Relaxed surfaces of NiIn4 (Cmmm)

Miller indices refer to the conventional cell with roughly a = 4.5 Å, b = 10.9 Å, c = 4.5 Å. A slab's termination, or an adsorbate's site, needn't be the most stable one. Unless it was free, the lattice is the bulk crystal's, which may come from another functional.

A (010) slab (8 In and 2 Ni atoms), relaxed in RPBE:
10
Lattice="4.5323 0 0 0 4.6261 0 0 0 23.3236" pbc="T T F"
In 0 2.313 7.226
In 2.266 0 7.316
Ni 0 0 8.829
In 0 2.313 10.323
In 2.266 0 10.449
In 2.266 2.313 12.875
In 0 0 13
Ni 0 2.313 14.495
In 2.266 2.313 16.008
In 0 0 16.097

A (010) slab with H added as an adsorbate (1 H, 16 In and 4 Ni atoms), relaxed in RPBE with the first 10 atoms held:
21
Lattice="4.5323 4.6261 0 -4.5323 4.6261 0 0 0 23.3236" pbc="T T F"
In 0 2.313 5.976
In 0 6.939 5.976
In -2.266 4.626 6.066
In 2.266 4.626 6.066
Ni 0 0 7.579
Ni 0 4.626 7.579
In 0 2.313 9.073
In 0 6.939 9.073
In -2.266 4.626 9.199
In 2.266 4.626 9.199
In -2.266 2.313 11.656
In 2.266 2.313 11.656
In 0 0 11.903
In 0 4.626 11.851
Ni 0 2.253 13.359
Ni 0 7 13.36
In -2.266 2.313 14.765
In 2.266 2.313 14.765
In 0 4.626 14.92
In 0 0 15.035
H 0 0.001 16.803

A (010) slab with H added as an adsorbate (1 H, 16 In and 4 Ni atoms), relaxed in RPBE with the first 10 atoms held:
21
Lattice="4.5323 4.6261 0 -4.5323 4.6261 0 0 0 23.3236" pbc="T T F"
In 0 2.313 5.976
In 0 6.939 5.976
In -2.266 4.626 6.066
In 2.266 4.626 6.066
Ni 0 0 7.579
Ni 0 4.626 7.579
In 0 2.313 9.073
In 0 6.939 9.073
In -2.266 4.626 9.199
In 2.266 4.626 9.199
In 1.765 6.18 11.803
In -0.063 3.358 11.959
In -2.84 5.252 12.07
In -0.892 7.926 12.208
Ni -0.601 1.06 13.473
Ni -0.562 5.569 13.517
H 0.194 6.589 14.416
In 1.687 4.816 14.674
In -1.366 3.268 14.824
In -2.833 6.238 15.031
In -0.134 8.299 15.799

A (010) slab with H added as an adsorbate (1 H, 16 In and 4 Ni atoms), relaxed in RPBE with the first 10 atoms held:
21
Lattice="4.5323 4.6261 0 -4.5323 4.6261 0 0 0 23.3236" pbc="T T F"
In 0 2.313 5.976
In 0 6.939 5.976
In -2.266 4.626 6.066
In 2.266 4.626 6.066
Ni 0 0 7.579
Ni 0 4.626 7.579
In 0 2.313 9.073
In 0 6.939 9.073
In -2.266 4.626 9.199
In 2.266 4.626 9.199
In -1.411 3.097 11.861
In 3.195 3.852 11.948
In 0.503 5.803 11.941
In -3.31 5.87 12.026
Ni 0.924 3.507 13.524
Ni 0.941 8.21 13.516
In -1.275 4.165 14.813
In 1.724 5.867 14.782
In -1.265 7.567 14.897
In 0.541 1.253 15.142
H 0.544 1.181 16.914

A (010) slab with CO added as an adsorbate (1 C, 16 In, 4 Ni and 1 O atoms), relaxed in RPBE with the first 10 atoms held:
22
Lattice="4.5323 4.6261 0 -4.5323 4.6261 0 0 0 23.3236" pbc="T T F"
In 0 2.313 5.976
In 0 6.939 5.976
In -2.266 4.626 6.066
In 2.266 4.626 6.066
Ni 0 0 7.579
Ni 0 4.626 7.579
In 0 2.313 9.073
In 0 6.939 9.073
In -2.266 4.626 9.199
In 2.266 4.626 9.199
In -2.268 2.341 11.722
In 2.265 2.33 11.724
In -0.008 0.025 11.773
In 0.004 4.651 11.773
Ni -0.004 2.335 13.324
Ni 0 6.961 13.324
In 0.017 0.021 14.864
In 2.264 2.352 14.866
In -0.022 4.648 14.865
In 2.264 6.94 14.862
C -2.289 4.182 19.363
O -2.29 5.254 19.752

A (010) slab (16 In and 4 Ni atoms), relaxed in RPBE with the first 10 atoms held:
20
Lattice="4.5323 4.6261 0 -4.5323 4.6261 0 0 0 23.3236" pbc="T T F"
In 0 2.313 5.976
In 0 6.939 5.976
In -2.266 4.626 6.066
In 2.266 4.626 6.066
Ni 0 0 7.579
Ni 0 4.626 7.579
In 0 2.313 9.073
In 0 6.939 9.073
In -2.266 4.626 9.199
In 2.266 4.626 9.199
In -2.268 2.341 11.722
In 2.265 2.33 11.724
In -0.008 0.025 11.773
In 0.004 4.651 11.773
Ni -0.004 2.335 13.324
Ni 0 6.961 13.324
In 0.017 0.021 14.864
In 2.264 2.352 14.866
In -0.022 4.648 14.865
In 2.264 6.94 14.862
